Relaxed structures: R-3m RbLuS2(0001) on F-43m GaAs(111)B

4 cells of RbLuS2(0001) on 4 of GaAs(111)B, with [2-1-10] along [10-1]; the film is strained by +1.2% and +1.2% in the plane and −0.4% along its normal. The learned potential PET-MAD placed the film on the substrate, for up to three pairs of terminations. DFT then relaxed up to 6 Å on each side of the interface, with the rest of the substrate held and the rest of the film rigid, and the same atoms of each slab alone.

The interface (28 As, 28 Ga, 12 Lu, 12 Rb and 24 S atoms), relaxed in r2SCAN+rVV10:
104
Lattice="7.9899 0 0 -3.9949 6.9194 0 0 0 57.6" pbc="T T F"
Ga 3.992 2.481 6.507
Ga -2.154 5.673 6.507
Ga 2.153 5.671 6.503
As -0.003 0.291 6.591
As -1.746 3.308 6.589
As 1.741 3.31 6.588
As 0 6.915 6.651
Ga 0.002 0.004 9.072
Ga -1.991 3.454 9.072
Ga 1.993 3.455 9.069
Ga 0.003 6.918 9.146
As 1.993 1.155 9.936
As 6.001 1.155 9.937
As 0.002 4.604 9.936
As 3.996 4.611 9.926
Ga 1.998 1.153 12.373
Ga 5.992 1.153 12.373
Ga 0 4.613 12.373
Ga 3.995 4.613 12.373
As 0 2.307 13.189
As 3.995 2.307 13.189
As -1.998 5.766 13.189
As 1.998 5.766 13.189
Ga 0 2.307 15.635
Ga 3.995 2.307 15.635
Ga -1.998 5.766 15.635
Ga 1.998 5.766 15.635
As 0 0 16.45
As 3.995 0 16.45
As -1.997 3.46 16.45
As 1.997 3.46 16.45
Ga 0 0 18.897
Ga 3.995 0 18.897
Ga -1.997 3.46 18.897
Ga 1.997 3.46 18.897
As 1.998 1.153 19.712
As 5.992 1.153 19.712
As 0 4.613 19.712
As 3.995 4.613 19.712
Ga 1.998 1.153 22.159
Ga 5.992 1.153 22.159
Ga 0 4.613 22.159
Ga 3.995 4.613 22.159
As 3.993 2.308 22.933
As -2 5.767 22.934
As 1.997 5.766 22.927
As -0.003 2.308 23.1
Ga 3.982 2.208 25.369
Ga -1.921 5.825 25.371
Ga 1.912 5.814 25.365
Ga 0.005 2.298 25.685
As 2.104 3.52 26.281
As 5.867 3.53 26.261
As 3.994 6.79 26.285
As 3.983 0.006 26.386
Ga 3.97 4.616 27.92
Rb 5.986 1.185 28.942
Rb -0.032 4.611 28.942
S -0.036 2.334 31.124
S 3.956 2.376 31.057
S -2.069 5.777 31.06
S 1.987 5.778 31.067
Lu 3.938 0.04 32.448
Lu 7.969 0.022 32.475
Lu 1.973 3.478 32.476
Lu 5.944 3.496 32.493
S 1.974 1.174 33.909
S 5.941 1.166 33.9
S 3.954 4.644 33.933
S -0.03 4.661 33.902
Rb -0.036 2.334 36.255
Rb 3.959 2.334 36.255
Rb -2.033 5.794 36.255
Rb 1.962 5.794 36.255
S 3.959 0.026 38.616
S 7.954 0.026 38.616
S 1.962 3.486 38.616
S 5.957 3.486 38.616
Lu 1.961 1.181 40.041
Lu 5.956 1.181 40.041
Lu -0.036 4.64 40.041
Lu 3.959 4.64 40.041
S -0.035 2.333 41.465
S 3.96 2.333 41.465
S -2.033 5.793 41.465
S 1.962 5.793 41.465
Rb 3.959 0.027 43.825
Rb 7.954 0.027 43.825
Rb 1.962 3.487 43.825
Rb 5.957 3.487 43.825
S 1.969 1.173 46.13
S 5.946 1.183 46.131
S -0.046 4.643 46.131
S 3.967 4.632 46.13
Lu -0.02 2.318 47.557
Lu 3.942 2.338 47.583
Lu -2.051 5.798 47.583
Lu 1.978 5.778 47.557
S 3.958 0.025 49.007
S 7.955 0.025 48.995
S 1.962 3.485 48.995
S 5.955 3.484 49.007
Rb 5.974 1.169 51.06
Rb -0.019 4.628 51.06

The strained slab of R-3m RbLuS2(0001) alone (12 Lu, 12 Rb and 24 S atoms), relaxed in r2SCAN+rVV10:
48
Lattice="7.9899 0 0 -3.9949 6.9194 0 0 0 35.84" pbc="T T F"
Rb 5.945 1.191 6.936
Rb -0.044 4.653 6.935
S -0.032 2.337 8.945
S 1.966 5.797 8.946
S 3.961 2.338 8.957
S -2.031 5.798 8.957
Lu -0.01 0.018 10.36
Lu 3.943 0.042 10.388
Lu 1.987 3.478 10.36
Lu 5.941 3.501 10.387
S 1.957 1.189 11.794
S 5.972 1.177 11.797
S -0.02 4.637 11.797
S 3.954 4.649 11.794
Rb -0.032 2.336 14.137
Rb 3.963 2.336 14.137
Rb -2.029 5.796 14.137
Rb 1.966 5.796 14.137
S 3.963 0.028 16.499
S 7.958 0.028 16.499
S 1.966 3.488 16.499
S 5.961 3.488 16.499
Lu 1.965 1.183 17.924
Lu 5.96 1.183 17.924
Lu -0.032 4.643 17.924
Lu 3.963 4.643 17.924
S -0.031 2.336 19.348
S 3.964 2.336 19.348
S -2.029 5.795 19.348
S 1.966 5.795 19.348
Rb 3.963 0.03 21.708
Rb 7.958 0.03 21.708
Rb 1.966 3.49 21.708
Rb 5.961 3.49 21.708
S 1.973 1.175 24.013
S 5.95 1.186 24.014
S -0.043 4.645 24.014
S 3.971 4.635 24.013
Lu -0.016 2.321 25.44
Lu 1.982 5.78 25.44
Lu 3.946 2.341 25.466
Lu -2.047 5.8 25.466
S 3.962 0.027 26.89
S 7.959 0.028 26.878
S 1.966 3.488 26.878
S 5.959 3.487 26.89
Rb 5.978 1.171 28.943
Rb -0.015 4.631 28.943

The interface (28 As, 28 Ga, 12 Lu, 12 Rb and 24 S atoms), relaxed in r2SCAN+rVV10:
104
Lattice="7.9899 0 0 -3.9949 6.9194 0 0 0 60.48" pbc="T T F"
As -2.003 5.761 6.551
Ga -2.003 3.704 8.109
Ga -3.782 6.794 8.117
Ga -0.223 6.79 8.119
As 5.984 1.148 8.638
Ga 1.994 3.463 8.993
As 1.994 1.129 9.257
As -0.03 4.619 9.258
As 4.017 4.624 9.261
Ga 5.992 1.155 11.355
Ga 1.997 1.166 11.679
Ga 0.011 4.606 11.679
Ga 3.985 4.607 11.682
As 0 2.307 12.413
As 3.995 2.307 12.413
As -1.998 5.766 12.413
As 1.998 5.766 12.413
Ga 0 2.307 14.859
Ga 3.995 2.307 14.859
Ga -1.998 5.766 14.859
Ga 1.998 5.766 14.859
As 0 0 15.675
As 3.995 0 15.675
As -1.997 3.46 15.675
As 1.997 3.46 15.675
Ga 0 0 18.121
Ga 3.995 0 18.121
Ga -1.997 3.46 18.121
Ga 1.997 3.46 18.121
As 1.998 1.153 18.937
As 5.992 1.153 18.937
As 0 4.613 18.937
As 3.995 4.613 18.937
Ga 1.998 1.153 21.383
Ga 5.992 1.153 21.383
Ga 0 4.613 21.383
Ga 3.995 4.613 21.383
As 0 2.307 22.199
As 3.995 2.307 22.199
As -1.998 5.766 22.199
As 1.998 5.766 22.199
Ga -0.006 2.287 24.649
Ga 2.011 5.779 24.649
Ga 3.991 2.308 24.655
Ga -2.018 5.777 24.65
As 7.986 0.001 25.455
As -1.983 3.471 25.469
As 1.974 3.472 25.471
As -0.003 6.9 25.469
Ga 7.975 0.006 27.888
Ga 4.001 0.478 27.857
Ga 2.406 3.221 27.859
Ga 5.579 3.212 27.857
As 1.93 1.127 28.938
As 3.981 4.681 28.938
As 6.053 1.117 28.975
Rb 3.999 2.293 31.796
Rb -1.951 5.73 31.801
S -1.965 3.43 34.024
S 2.042 3.422 34.044
S -3.941 6.876 34.033
S 0.032 6.888 34.024
Lu 2.03 1.122 35.426
Lu 6.052 1.107 35.387
Lu 0.056 4.568 35.396
Lu 4.027 4.582 35.426
S 0.038 2.27 36.857
S 4.055 2.26 36.862
S -1.941 5.721 36.866
S 2.037 5.733 36.857
Rb -1.948 3.418 39.197
Rb 2.047 3.418 39.197
Rb -3.945 6.878 39.197
Rb 0.05 6.878 39.197
S 2.047 1.11 41.559
S 6.042 1.11 41.559
S 0.05 4.57 41.559
S 4.045 4.57 41.559
Lu 0.049 2.265 42.984
Lu 4.044 2.265 42.984
Lu -1.948 5.725 42.984
Lu 2.047 5.725 42.984
S -1.947 3.418 44.408
S 2.048 3.418 44.408
S -3.945 6.878 44.408
S 0.05 6.878 44.408
Rb 2.047 1.112 46.768
Rb 6.042 1.112 46.768
Rb 0.05 4.572 46.768
Rb 4.045 4.572 46.768
S 0.057 2.257 49.072
S 4.034 2.268 49.074
S -1.958 5.727 49.074
S 2.055 5.717 49.072
Lu -1.932 3.403 50.5
Lu 2.03 3.422 50.526
Lu -3.963 6.882 50.526
Lu 0.066 6.862 50.5
S 2.046 1.109 51.95
S 6.043 1.11 51.938
S 0.05 4.57 51.938
S 4.043 4.569 51.95
Rb 4.062 2.253 54.003
Rb -1.931 5.713 54.003
